Relaxed structures from a DFT study of P on W's site at the 1/2⟨111⟩ screw dislocation in W (Im-3m)

They can include metastable forms and reference structures, such as a clean host or a free molecule. Learned potentials proposed many of the starting structures, and made any amorphous part.

The defect in the dipole's cell (PW692), relaxed in PBEsol with the first 510 atoms held:
693
Lattice="27.0911 -24.573 1.3645 27.0911 24.573 -1.3645 0 0 8.1959" pbc="T T T"
W 27.739 21.22 -1.048
W 14.846 12.286 -0.56
W 38.057 12.286 -0.622
W 18.725 10.058 -0.394
W 18.725 14.513 -0.394
W 34.188 14.516 -0.444
W 18.73 5.598 -0.292
W 22.596 7.825 -0.271
W 30.321 7.82 -0.297
W 26.46 10.053 -0.285
W 22.595 12.285 -0.315
W 30.324 12.285 -0.341
W 26.46 14.517 -0.285
W 22.596 16.746 -0.27
W 30.321 16.75 -0.297
W 26.457 5.587 -0.202
W 26.457 18.983 -0.201
W 30.312 21.222 -0.164
W 18.73 1.13 -0.056
W 9.648 3.382 -0.082
W 22.593 3.359 -0.137
W 26.447 1.117 -0.048
W 26.448 23.455 -0.047
W 9.663 7.834 0.073
W 18.719 -3.354 0.215
W 14.889 -1.138 0.218
W 13.558 5.616 0.33
W 13.552 10.061 0.293
W 4.501 -1.111 0.377
W 50.966 -1.122 0.412
W 36.767 14.515 0.355
W 14.84 -5.6 0.491
W 8.349 1.134 0.536
W 17.436 7.83 0.506
W 17.432 12.285 0.46
W 32.9 12.285 0.502
W 32.897 16.749 0.546
W 38.052 -10.062 0.614
W 4.494 3.365 0.618
W 21.306 10.056 0.584
W 29.036 10.053 0.603
W 25.172 12.285 0.616
W 21.306 14.514 0.584
W 29.035 14.518 0.603
W 13.577 1.143 0.677
W 17.444 3.369 0.681
W 21.307 5.595 0.679
W 29.031 5.586 0.688
W 25.172 7.822 0.658
W 25.172 16.748 0.659
W 21.307 18.976 0.68
W 29.031 18.985 0.689
W 10.966 -7.831 0.756
W 10.956 -3.378 0.835
W 25.167 3.355 0.781
W 25.166 21.217 0.783
W 21.302 1.125 0.865
W 8.365 5.604 0.854
W 7.092 -5.594 1.009
W 29.011 -3.359 1.044
W 17.446 -1.116 1.026
W 25.157 -1.118 0.955
W 25.147 -18.984 1.107
W 25.147 -5.588 1.108
W 21.292 -3.351 1.072
W 12.257 3.415 1.137
W 12.257 7.837 1.137
W 32.874 -18.973 1.198
W 21.283 -16.751 1.203
W 29.008 -16.746 1.177
W 25.144 -14.517 1.191
W 21.28 -12.286 1.248
W 29.009 -12.286 1.222
W 25.144 -10.054 1.192
W 21.283 -7.821 1.204
W 29.009 -7.825 1.177
W 49.684 -3.36 1.23
W 7.067 -1.116 1.246
W 32.879 -14.514 1.3
W 32.879 -10.059 1.301
W 17.422 -5.593 1.263
W 16.141 10.059 1.327
W 35.477 12.286 1.317
W 16.141 14.512 1.328
W 17.416 -10.056 1.35
W 13.556 -3.378 1.437
W 3.211 1.126 1.408
W 16.149 5.603 1.419
W 35.476 16.746 1.351
W 13.547 -12.287 1.528
W 36.758 -12.287 1.467
W 13.547 -7.831 1.515
W 20.017 7.828 1.501
W 23.884 10.054 1.53
W 31.611 10.053 1.461
W 20.015 12.285 1.454
W 27.748 12.285 1.518
W 23.884 14.516 1.531
W 31.611 14.518 1.461
W 20.017 16.743 1.502
W 10.935 1.141 1.594
W 7.069 3.37 1.591
W 23.882 5.591 1.617
W 27.747 7.82 1.56
W 27.747 16.75 1.561
W 23.882 18.98 1.618
W 31.605 18.983 1.552
W 40.643 -10.062 1.658
W 16.163 1.133 1.737
W 20.019 3.365 1.655
W 27.739 3.351 1.683
W 27.739 21.22 1.684
W 9.673 -5.6 1.781
W 23.876 1.121 1.778
W 27.728 -23.452 1.859
W 20.012 -1.111 1.896
W 27.729 -1.121 1.861
W 10.956 5.617 1.943
W 23.865 -21.221 1.955
W 27.721 -18.98 2.021
W 27.722 -5.591 2.021
W 23.865 -3.352 1.955
W 23.857 -16.751 2.078
W 31.587 -16.744 2.137
W 27.72 -14.516 2.108
W 23.856 -12.286 2.12
W 27.72 -10.055 2.108
W 23.857 -7.821 2.079
W 31.587 -7.828 2.138
W 19.999 -5.588 2.088
W 5.793 -3.355 2.058
W 16.145 -3.365 2.138
W 9.624 -1.138 2.056
W 38.057 12.286 2.11
W 19.993 -14.518 2.177
W 31.589 -12.286 2.185
W 19.993 -10.054 2.177
W 1.929 -1.114 2.218
W 14.85 7.834 2.201
W 14.846 12.286 2.172
W 35.463 -14.513 2.311
W 16.127 -12.286 2.321
W 35.463 -10.06 2.311
W 16.128 -7.826 2.288
W 5.783 1.13 2.329
W 52.247 1.117 2.321
W 18.725 10.058 2.338
W 18.725 14.513 2.338
W 34.188 14.516 2.288
W 14.865 3.382 2.354
W 18.73 5.598 2.44
W 30.321 7.82 2.435
W 26.46 10.053 2.447
W 22.595 12.285 2.417
W 30.324 12.285 2.391
W 26.46 14.517 2.447
W 30.321 16.75 2.435
W 39.348 -12.287 2.501
W 12.256 -10.059 2.502
W 12.257 -5.603 2.502
W 12.258 -1.144 2.499
W 26.457 5.587 2.53
W 22.596 7.825 2.461
W 22.596 16.746 2.462
W 26.457 18.983 2.531
W 9.648 3.382 2.65
W 22.593 3.359 2.595
W 30.312 21.222 2.568
W 18.73 1.13 2.676
W 26.447 1.117 2.684
W 26.448 23.455 2.685
W 22.584 -1.114 2.787
W 9.663 7.834 2.805
W 26.437 -21.217 2.856
W 8.368 -3.366 2.867
W 18.719 -3.354 2.947
W 26.438 -3.355 2.857
W 22.573 -18.986 2.95
W 30.297 -18.976 2.959
W 26.432 -16.749 2.979
W 22.568 -14.518 3.035
W 26.432 -12.285 3.023
W 22.568 -10.053 3.035
W 26.432 -7.823 2.98
W 22.573 -5.587 2.95
W 30.297 -5.596 2.959
W 14.889 -1.138 2.95
W 13.552 10.061 3.025
W 34.168 -16.743 3.132
W 30.298 -14.515 3.054
W 18.704 -12.286 3.137
W 30.298 -10.057 3.055
W 18.707 -7.823 3.093
W 4.501 -1.111 3.109
W 50.966 -1.122 3.144
W 13.558 5.616 3.062
W 36.767 14.515 3.087
W 34.172 -12.286 3.178
W 14.84 -5.6 3.223
W 17.436 7.83 3.238
W 17.432 12.285 3.192
W 32.9 12.285 3.234
W 38.052 -14.512 3.345
W 14.837 -10.058 3.283
W 38.052 -10.062 3.346
W 8.349 1.134 3.268
W 21.306 10.056 3.316
W 29.036 10.053 3.335
W 25.172 12.285 3.348
W 21.306 14.514 3.316
W 29.035 14.518 3.335
W 32.897 16.749 3.278
W 13.577 1.143 3.409
W 4.494 3.365 3.35
W 17.444 3.369 3.413
W 21.307 5.595 3.411
W 29.031 5.586 3.42
W 25.172 7.822 3.39
W 25.172 16.748 3.391
W 21.307 18.976 3.412
W 29.031 18.985 3.421
W 10.966 -7.831 3.488
W 25.167 3.355 3.513
W 25.166 21.217 3.515
W 10.956 -3.378 3.567
W 21.302 1.125 3.597
W 8.365 5.604 3.586
W 7.092 -5.594 3.741
W 25.157 -1.118 3.687
W 29.011 -21.213 3.774
W 25.147 -18.984 3.839
W 25.147 -5.588 3.84
W 21.292 -3.351 3.804
W 29.011 -3.359 3.776
W 17.446 -1.116 3.758
W 32.874 -18.973 3.93
W 21.283 -16.751 3.935
W 29.008 -16.746 3.909
W 25.144 -14.517 3.923
W 25.144 -10.054 3.924
W 21.283 -7.821 3.936
W 29.009 -7.825 3.909
W 12.257 3.415 3.869
W 12.257 7.837 3.869
W 32.879 -14.514 4.032
W 21.28 -12.286 3.98
W 29.009 -12.286 3.954
W 32.879 -10.059 4.033
W 17.422 -5.593 3.995
W 49.684 -3.36 3.962
W 7.067 -1.116 3.978
W 35.477 12.286 4.049
W 17.416 -10.056 4.082
W 3.211 1.126 4.14
W 16.141 10.059 4.059
W 16.141 14.512 4.06
W 35.476 16.746 4.083
W 36.758 -12.287 4.199
W 13.547 -7.831 4.247
W 13.556 -3.378 4.169
W 16.149 5.603 4.151
W 20.017 7.828 4.233
W 31.611 10.053 4.193
W 20.015 12.285 4.186
W 31.611 14.518 4.193
W 20.017 16.743 4.234
W 13.547 -12.287 4.26
W 10.935 1.141 4.326
W 7.069 3.37 4.323
W 23.882 5.591 4.349
W 27.747 7.82 4.292
W 23.884 10.054 4.262
W 27.748 12.285 4.25
W 23.884 14.516 4.263
W 27.747 16.75 4.293
W 31.605 18.983 4.283
W 40.643 -10.062 4.39
W 20.019 3.365 4.387
W 27.739 3.351 4.415
W 23.882 18.98 4.35
W 27.739 21.22 4.416
W 9.673 -5.6 4.513
W 16.163 1.133 4.469
W 23.876 1.121 4.51
W 27.728 -23.452 4.591
W 20.012 -1.111 4.628
W 27.729 -1.121 4.593
W 23.865 -21.221 4.687
W 23.865 -3.352 4.687
W 10.956 5.617 4.675
W 27.721 -18.98 4.753
W 23.857 -16.751 4.81
W 27.72 -14.516 4.84
W 27.72 -10.055 4.84
W 23.857 -7.821 4.811
W 19.999 -5.588 4.82
W 27.722 -5.591 4.753
W 5.793 -3.355 4.79
W 9.624 -1.138 4.788
W 38.057 12.286 4.842
W 31.587 -16.744 4.869
W 19.993 -14.518 4.909
W 23.856 -12.286 4.852
W 31.589 -12.286 4.917
W 19.993 -10.054 4.909
W 31.587 -7.828 4.87
W 16.145 -3.365 4.87
W 14.85 7.834 4.933
W 14.846 12.286 4.904
W 35.463 -14.513 5.043
W 35.463 -10.06 5.043
W 16.128 -7.827 5.02
W 1.929 -1.114 4.95
W 34.188 14.516 5.02
W 16.127 -12.286 5.053
W 5.783 1.13 5.061
W 52.247 1.117 5.053
W 14.865 3.382 5.086
W 18.725 10.058 5.07
W 22.595 12.285 5.149
W 30.324 12.285 5.123
W 18.725 14.513 5.07
W 39.348 -12.287 5.233
W 12.256 -10.059 5.234
W 12.257 -5.603 5.234
W 12.258 -1.144 5.231
W 18.73 5.598 5.172
W 22.596 7.825 5.193
W 30.321 7.82 5.167
W 26.46 10.053 5.179
W 26.46 14.517 5.179
W 22.596 16.746 5.194
W 30.321 16.75 5.167
W 22.593 3.359 5.327
W 26.457 5.587 5.262
W 26.457 18.983 5.263
W 30.312 21.222 5.3
W 18.73 1.13 5.408
W 26.447 1.117 5.416
W 9.648 3.382 5.382
W 26.448 23.455 5.417
W 22.584 -1.114 5.519
W 9.663 7.834 5.537
W 26.437 -21.217 5.588
W 8.368 -3.366 5.599
W 26.438 -3.355 5.589
W 22.573 -18.986 5.682
W 30.297 -18.976 5.691
W 26.432 -16.749 5.711
W 26.432 -7.823 5.712
W 22.573 -5.587 5.682
W 30.297 -5.596 5.691
W 18.719 -3.354 5.679
W 14.889 -1.138 5.682
W 22.568 -14.518 5.767
W 30.298 -14.515 5.786
W 26.432 -12.285 5.755
W 22.568 -10.053 5.767
W 30.298 -10.057 5.786
W 18.707 -7.823 5.825
W 4.501 -1.111 5.841
W 13.558 5.616 5.794
W 13.552 10.061 5.757
W 36.767 14.515 5.819
W 34.168 -16.743 5.864
W 18.704 -12.286 5.869
W 34.172 -12.286 5.91
W 50.966 -1.122 5.876
W 17.432 12.285 5.924
W 14.837 -10.058 6.015
W 14.84 -5.6 5.955
W 8.349 1.134 6
W 17.436 7.83 5.97
W 21.306 10.056 6.048
W 32.9 12.285 5.966
W 21.306 14.514 6.048
W 32.897 16.749 6.01
W 38.052 -14.512 6.077
W 38.052 -10.062 6.078
W 13.577 1.143 6.141
W 4.494 3.365 6.082
W 17.444 3.369 6.145
W 21.307 5.595 6.143
W 25.172 7.822 6.122
W 29.036 10.053 6.067
W 25.172 12.285 6.08
W 29.035 14.518 6.067
W 25.172 16.748 6.123
W 21.307 18.976 6.144
W 10.966 -7.831 6.22
W 25.167 3.355 6.245
W 29.031 5.586 6.152
W 29.031 18.985 6.153
W 25.166 21.217 6.247
W 10.956 -3.378 6.299
W 21.302 1.125 6.329
W 8.365 5.604 6.318
W 25.157 -1.118 6.419
W 29.011 -21.213 6.506
W 7.092 -5.594 6.473
W 21.292 -3.351 6.536
W 29.011 -3.359 6.508
W 17.446 -1.116 6.49
W 25.147 -18.984 6.571
W 29.008 -16.746 6.641
W 29.009 -7.825 6.641
W 25.147 -5.588 6.572
W 12.257 3.415 6.601
W 12.257 7.837 6.601
W 32.874 -18.973 6.662
W 21.283 -16.751 6.667
W 25.144 -14.517 6.655
W 21.28 -12.286 6.712
W 29.009 -12.286 6.686
W 25.144 -10.054 6.655
W 21.283 -7.821 6.668
W 17.422 -5.593 6.727
W 49.684 -3.36 6.693
W 7.067 -1.116 6.71
W 32.879 -14.514 6.764
W 17.416 -10.056 6.814
W 32.879 -10.059 6.765
W 16.141 10.059 6.791
W 35.477 12.286 6.781
W 16.141 14.512 6.792
W 35.476 16.746 6.815
W 36.758 -12.287 6.931
W 13.556 -3.378 6.901
W 3.211 1.126 6.872
W 16.149 5.603 6.883
W 31.611 10.053 6.925
W 20.015 12.285 6.918
W 31.611 14.518 6.926
W 13.547 -12.287 6.992
W 13.547 -7.831 6.979
W 20.017 7.828 6.965
W 27.747 7.82 7.024
W 23.884 10.054 6.994
W 27.748 12.285 6.982
W 23.884 14.516 6.995
W 20.017 16.743 6.966
W 27.747 16.75 7.025
W 31.605 18.983 7.016
W 40.643 -10.062 7.122
W 10.935 1.141 7.058
W 7.069 3.37 7.055
W 20.019 3.365 7.119
W 27.739 3.351 7.147
W 23.882 5.591 7.081
W 23.882 18.98 7.082
W 9.673 -5.6 7.245
W 16.163 1.133 7.201
W 23.876 1.121 7.242
W 27.728 -23.452 7.323
W 27.729 -1.121 7.325
W 23.865 -21.221 7.419
W 23.865 -3.352 7.419
W 20.012 -1.111 7.36
W 10.956 5.617 7.407
W 27.721 -18.98 7.485
W 23.857 -16.751 7.542
W 23.857 -7.821 7.543
W 27.722 -5.591 7.485
W 5.793 -3.355 7.522
W 9.624 -1.138 7.52
W 31.587 -16.744 7.601
W 19.993 -14.518 7.641
W 27.72 -14.516 7.572
W 23.856 -12.286 7.584
W 31.589 -12.286 7.649
W 19.993 -10.054 7.641
W 27.72 -10.055 7.572
W 31.587 -7.828 7.602
W 19.999 -5.588 7.552
W 16.145 -3.365 7.602
W 1.929 -1.114 7.682
W 14.85 7.834 7.665
W 35.463 -14.513 7.775
W 16.127 -12.286 7.785
W 35.463 -10.06 7.775
W 16.128 -7.827 7.752
W 5.783 1.13 7.793
W 52.247 1.117 7.785
W 14.865 3.382 7.819
W 39.348 -12.287 7.966
W 12.256 -10.059 7.966
W 12.257 -5.603 7.966
W 12.258 -1.144 7.963
W 26.437 -21.217 8.32
W 8.368 -3.366 8.331
W 26.438 -3.355 8.321
W 22.584 -1.114 8.251
W 22.573 -18.986 8.414
W 30.297 -18.976 8.423
W 26.432 -16.749 8.443
W 26.432 -7.823 8.444
W 22.573 -5.587 8.414
W 30.297 -5.596 8.423
W 22.568 -14.518 8.499
W 30.298 -14.515 8.518
W 26.432 -12.285 8.487
W 22.568 -10.053 8.499
W 30.298 -10.057 8.519
W 34.168 -16.743 8.596
W 18.704 -12.286 8.601
W 34.172 -12.286 8.642
W 18.707 -7.823 8.557
W 14.837 -10.058 8.748
W 38.052 -14.512 8.809
W 29.011 -21.213 9.238
W 34.189 10.054 -0.439
W 30.314 3.349 -0.156
W 44.511 5.586 -0.117
W 40.62 3.331 0.086
W 34.165 -3.367 0.247
W 40.637 7.823 0.151
W 47.109 -3.365 0.279
W 38.088 -1.091 0.309
W 43.25 -1.134 0.324
W 36.767 5.588 0.439
W 36.768 10.054 0.359
W 47.101 1.109 0.514
W 38.048 -5.606 0.583
W 32.898 7.82 0.553
W 32.887 3.348 0.714
W 43.232 3.354 0.731
W 47.088 5.587 0.715
W 41.939 -7.832 0.832
W 36.793 1.133 0.794
W 29.021 1.113 0.858
W 43.216 7.82 0.916
W 41.945 -3.363 0.973
W 32.882 -1.131 0.988
W 45.819 -5.599 1.066
W 39.346 5.599 1.145
W 39.348 10.055 1.139
W 32.877 -5.597 1.207
P 39.338 1.277 1.21
W 17.415 -14.518 1.349
W 36.75 -3.362 1.299
W 45.814 -1.131 1.282
W 36.757 -7.831 1.441
W 41.912 1.125 1.45
W 49.674 1.113 1.415
W 35.479 7.82 1.362
W 35.464 3.354 1.539
W 45.809 3.348 1.559
W 31.607 5.585 1.56
W 40.646 -5.606 1.69
W 31.594 1.109 1.759
W 41.925 5.585 1.846
W 44.525 -7.829 1.867
W 35.447 -1.132 1.945
W 41.927 10.054 1.918
W 31.586 -3.365 1.994
W 44.53 -3.367 2.026
W 40.609 -1.079 1.974
W 38.059 7.823 2.13
W 35.46 -5.598 2.232
W 48.392 -1.128 2.221
W 38.068 3.321 2.216
W 44.516 1.112 2.344
W 34.189 10.054 2.292
W 48.38 3.349 2.429
W 34.184 5.586 2.393
W 39.348 -7.834 2.502
W 39.349 -3.394 2.505
W 34.152 1.112 2.648
W 30.313 3.35 2.576
W 44.511 5.589 2.613
W 43.234 -5.599 2.772
W 30.304 -1.126 2.784
W 40.644 3.369 2.813
W 40.638 7.823 2.883
W 34.163 -3.369 2.976
W 47.107 -3.366 3.01
W 38 -1.159 3.048
W 43.233 -1.128 3.043
W 18.706 -16.752 3.087
W 34.17 -7.829 3.138
W 36.768 10.054 3.091
W 47.1 1.108 3.242
W 36.761 5.59 3.167
W 38.048 -5.607 3.311
W 32.899 7.82 3.284
W 32.882 3.351 3.446
W 47.089 5.587 3.446
W 36.665 1.108 3.538
W 43.241 3.36 3.469
W 41.939 -7.832 3.563
W 29.02 1.113 3.59
W 43.216 7.819 3.649
W 41.944 -3.365 3.69
W 32.874 -1.132 3.72
W 45.819 -5.6 3.797
W 32.877 -5.597 3.939
W 39.34 5.588 3.874
W 39.348 10.055 3.871
W 36.745 -3.373 4.038
W 45.819 -1.131 4.009
W 39.288 1.143 3.956
W 17.415 -14.519 4.08
W 49.673 1.113 4.146
W 35.478 7.822 4.093
W 36.756 -7.832 4.174
W 41.977 1.121 4.209
W 45.808 3.35 4.291
W 35.453 3.361 4.269
W 31.605 5.587 4.293
W 40.648 -5.61 4.422
W 31.594 1.108 4.494
W 44.525 -7.83 4.599
W 41.924 5.584 4.576
W 41.927 10.054 4.649
W 31.588 -3.364 4.727
W 35.43 -1.146 4.691
W 40.658 -1.142 4.7
W 44.53 -3.369 4.754
W 38.058 7.822 4.861
W 35.46 -5.6 4.965
W 48.392 -1.128 4.953
W 38.04 3.369 4.955
W 34.189 10.054 5.024
W 44.541 1.107 5.075
W 34.184 5.59 5.127
W 39.347 -7.835 5.234
W 39.349 -3.41 5.234
W 48.382 3.35 5.161
W 30.313 3.349 5.309
W 44.51 5.59 5.346
W 34.16 1.108 5.39
W 43.236 -5.601 5.503
W 30.303 -1.127 5.516
W 40.648 3.362 5.542
W 40.638 7.82 5.615
W 34.168 -3.368 5.714
W 47.108 -3.365 5.742
W 18.705 -16.752 5.819
W 38.041 -1.152 5.769
W 43.269 -1.147 5.773
W 36.768 10.055 5.824
W 34.17 -7.829 5.869
W 36.769 5.588 5.901
W 38.048 -5.61 6.046
W 47.101 1.108 5.974
W 32.898 7.821 6.017
W 36.727 1.125 6.242
W 32.887 3.349 6.178
W 43.242 3.36 6.2
W 47.09 5.588 6.178
W 41.939 -7.833 6.295
W 29.022 1.113 6.323
W 41.953 -3.377 6.431
W 43.217 7.822 6.381
W 45.819 -5.599 6.529
W 32.878 -1.13 6.458
W 39.355 5.594 6.609
W 39.348 10.055 6.603
W 32.877 -5.598 6.671
W 45.823 -1.133 6.747
W 39.362 1.138 6.686
W 17.415 -14.519 6.812
W 36.751 -3.367 6.78
W 35.479 7.82 6.825
W 36.756 -7.832 6.906
W 42.024 1.105 6.913
W 49.675 1.113 6.879
W 35.455 3.36 6.999
W 45.813 3.351 7.023
W 31.606 5.586 7.025
W 40.648 -5.609 7.157
W 31.596 1.108 7.226
W 44.525 -7.83 7.331
W 41.932 5.588 7.311
W 40.7 -1.17 7.414
W 35.466 -1.126 7.422
W 41.928 10.054 7.381
W 31.588 -3.365 7.459
W 44.532 -3.37 7.493
W 38.058 7.824 7.594
W 35.461 -5.598 7.696
W 48.392 -1.127 7.685
W 38.042 3.388 7.676
W 44.541 1.111 7.815
W 48.382 3.35 7.893
W 34.183 5.589 7.859
W 39.347 -7.834 7.966
W 39.346 -3.399 7.963
W 34.18 1.114 8.12
W 43.236 -5.6 8.238
W 30.304 -1.127 8.248
W 18.705 -16.752 8.552
W 34.17 -7.828 8.602
